Relaxed point defects in PbO (P4/nmm)

Each is one defect in a periodic cell, named by the atoms that it adds and removes. Nearby atoms may have rearranged, and its site needn't be the most stable one. Unless it was free, the lattice is the bulk crystal's, which may come from another functional.

O in place of one Pb atom (O25Pb23, charge -1, atomic moments summing to 0.9 μB), loosely relaxed in r2SCAN+rVV10:
48
Lattice="7.957 -3.9785 5.0135 3.9785 7.957 -5.0135 -3.9785 7.957 5.0135" pbc="T T T"
O 3.638 7.917 -4.195
Pb 6.025 7.989 -1.292
Pb 1.991 4.209 -1.212
Pb 2.029 7.98 -1.235
Pb 1.951 11.93 -1.218
Pb 5.908 3.956 -1.133
O 2.632 2.128 -0.798
O 6.041 5.973 -0.072
O 9.713 6.013 -0.135
O 4.09 8.019 -0.085
O 7.938 3.862 -0.011
O 7.886 8.044 0.047
O 2.038 9.934 -0.032
O 5.843 1.977 0.101
O 3.986 4.196 0.118
O 1.861 13.836 0.086
O 2.073 6.172 0.169
O 0.827 0.759 0.679
Pb 3.774 2.037 1.056
Pb 4.034 9.989 1.102
Pb -0.013 6.006 1.193
Pb 7.957 6.018 1.165
Pb 4.078 6.118 1.232
Pb -0.015 9.849 1.18
Pb 7.901 1.984 1.274
Pb 0.014 13.655 1.364
Pb 2.001 4.065 3.75
Pb 5.886 3.964 3.822
Pb 6.012 0.021 3.87
Pb -2.041 7.984 3.856
Pb 1.928 7.982 3.859
Pb 5.924 7.983 3.88
Pb 6.01 11.961 4.031
O 8.025 0.243 4.915
O 1.982 2.073 4.863
O -0.009 4.025 4.908
O 7.902 3.978 4.906
O 3.916 4.039 5.049
O 1.989 6.01 5.043
O 5.903 5.973 5.03
O -0.094 7.811 4.983
O 7.93 7.85 5.018
O 5.873 2.05 5.097
O 3.931 8.013 5.055
O 6.013 9.869 5.214
Pb 3.894 2.028 6.218
Pb -0.047 5.929 6.203
Pb 3.946 5.996 6.245
